Relaxed structures: I-42m Cu2ZnGeS4(001) on R-3m B6O(01-12)

1 cell of Cu2ZnGeS4(001) on 1 of B6O(01-12), with [100] along [01-1-1]; the film is strained by +2.1% and −2.5% in the plane and +0.4% along its normal. The learned potential PET-MAD placed the film on the substrate, for up to three pairs of terminations. DFT then relaxed up to 6 Å on each side of the interface, with the rest of the substrate held and the rest of the film rigid, and the same atoms of each slab alone.

The interface (60 B, 10 Cu, 5 Ge, 10 O, 20 S and 5 Zn atoms), relaxed in r2SCAN+rVV10:
110
Lattice="5.1304 0 0 0 5.3727 0 0 0 57.6" pbc="T T F"
B 0.871 2.69 6.997
B 2.248 1.88 7.259
B 2.247 3.498 7.264
O 0.12 0.002 7.57
B 0.741 1.202 7.923
B 0.742 4.173 7.923
B 3.31 2.689 8.359
B 4.955 2.688 8.39
B 2.32 1.252 8.859
B 2.316 4.124 8.863
O 2.938 0 9.314
B 0.782 1.81 9.625
B 0.781 3.564 9.627
B 2.293 2.687 9.875
B 3.664 0 10.606
B 0.052 0.896 10.837
B 0.05 4.478 10.838
O 2.999 2.687 11.19
B 3.636 1.412 11.63
B 3.636 3.961 11.63
B 0.977 0 12.067
B 2.665 0 12.1
B 0.006 1.412 12.537
B 0.006 3.961 12.537
O 0.632 2.686 12.986
B 3.597 0.89 13.328
B 3.597 4.483 13.328
B 5.115 0 13.577
B 1.341 2.686 14.296
B 2.858 1.796 14.546
B 2.858 3.576 14.546
O 0.693 0 14.887
B 1.319 1.275 15.336
B 1.319 4.098 15.336
B 0.348 2.686 15.806
B 3.791 2.686 15.773
B 2.819 1.275 16.244
B 2.819 4.098 16.244
O 3.445 0 16.693
B 1.28 1.796 17.034
B 1.28 3.576 17.034
B 2.797 2.686 17.284
B 4.154 0 18.002
B 0.541 0.89 18.252
B 0.541 4.483 18.252
O 3.507 2.686 18.593
B 4.132 1.412 19.042
B 4.132 3.961 19.042
B 1.473 0 19.48
B 3.161 0 19.512
B 0.502 1.412 19.95
B 0.502 3.961 19.95
O 1.127 2.686 20.397
B 4.091 0.888 20.739
B 4.09 4.481 20.739
B 0.477 5.372 20.99
B 1.833 2.685 21.703
B 3.346 1.795 21.952
B 3.353 3.563 21.956
O 1.19 5.37 22.294
B 1.818 1.267 22.734
B 1.822 4.105 22.737
B 0.836 2.689 23.218
B 4.281 2.675 23.183
B 3.382 4.142 23.645
B 3.344 1.205 23.656
O 3.95 5.367 24.047
B 1.811 1.828 24.391
B 1.833 3.572 24.414
B 3.324 2.667 24.68
Cu 0.531 1.12 25.864
S 1.602 4.679 25.9
S 4.075 2.527 26.406
Zn 0.062 4.232 27.695
Ge 2.327 1.434 27.84
S 4.047 0.387 29.052
S 1.507 3.123 29.18
Cu 0.216 1.714 30.407
Cu 2.831 4.455 30.431
S 1.448 0.327 31.742
S 4.089 3.099 31.741
Zn 2.763 1.718 33.089
Ge 0.198 4.404 33.091
S 4.081 0.33 34.44
S 1.447 3.108 34.441
Cu 0.203 1.712 35.736
Cu 2.769 4.4 35.753
S 1.524 0.413 37.051
S 4.013 3.013 37.052
Ge 2.763 1.718 38.401
Zn 0.198 4.405 38.399
S 1.516 3.016 39.75
S 4.012 0.422 39.751
Cu 2.768 4.399 41.046
Cu 0.204 1.714 41.063
S 1.448 0.327 42.362
S 4.089 3.099 42.361
Zn 2.763 1.718 43.709
Ge 0.198 4.404 43.711
S 4.081 0.33 45.06
S 1.447 3.108 45.061
Cu 0.203 1.711 46.34
Cu 2.773 4.397 46.398
S 1.506 0.422 47.666
S 4.035 3.006 47.666
Ge 2.767 1.716 49.023
Zn 0.203 4.403 49.065
S 3.836 0.285 50.4
S 1.706 3.151 50.402
Cu 0.198 1.727 50.695

The strained slab of I-42m Cu2ZnGeS4(001) alone (10 Cu, 5 Ge, 20 S and 5 Zn atoms), relaxed in r2SCAN+rVV10:
40
Lattice="5.1304 0 0 0 5.3727 0 0 0 38.4" pbc="T T F"
Cu 0.078 1.635 6.89
S 1.582 0.201 7.188
S 3.705 3.07 7.188
Zn 0.079 4.321 8.536
Ge 2.644 1.635 8.581
S 3.907 0.34 9.933
S 1.383 2.93 9.932
Cu 2.647 4.319 11.213
Cu 0.083 1.632 11.253
S 1.326 0.245 12.539
S 3.967 3.018 12.538
Zn 2.641 1.637 13.886
Ge 0.076 4.323 13.887
S 3.959 0.248 15.237
S 1.325 3.027 15.238
Cu 0.081 1.631 16.533
Cu 2.647 4.319 16.55
S 1.402 0.331 17.848
S 3.891 2.932 17.848
Ge 2.641 1.637 19.197
Zn 0.076 4.324 19.196
S 3.89 0.341 20.548
S 1.394 2.935 20.547
Cu 2.646 4.317 21.843
Cu 0.082 1.633 21.86
S 1.326 0.245 23.158
S 3.967 3.018 23.158
Zn 2.641 1.637 24.506
Ge 0.076 4.323 24.507
S 3.959 0.248 25.857
S 1.325 3.027 25.858
Cu 0.081 1.63 27.137
Cu 2.651 4.316 27.195
S 1.385 0.341 28.463
S 3.913 2.925 28.463
Ge 2.646 1.635 29.819
Zn 0.081 4.322 29.861
S 3.715 0.204 31.197
S 1.584 3.07 31.198
Cu 0.077 1.646 31.492
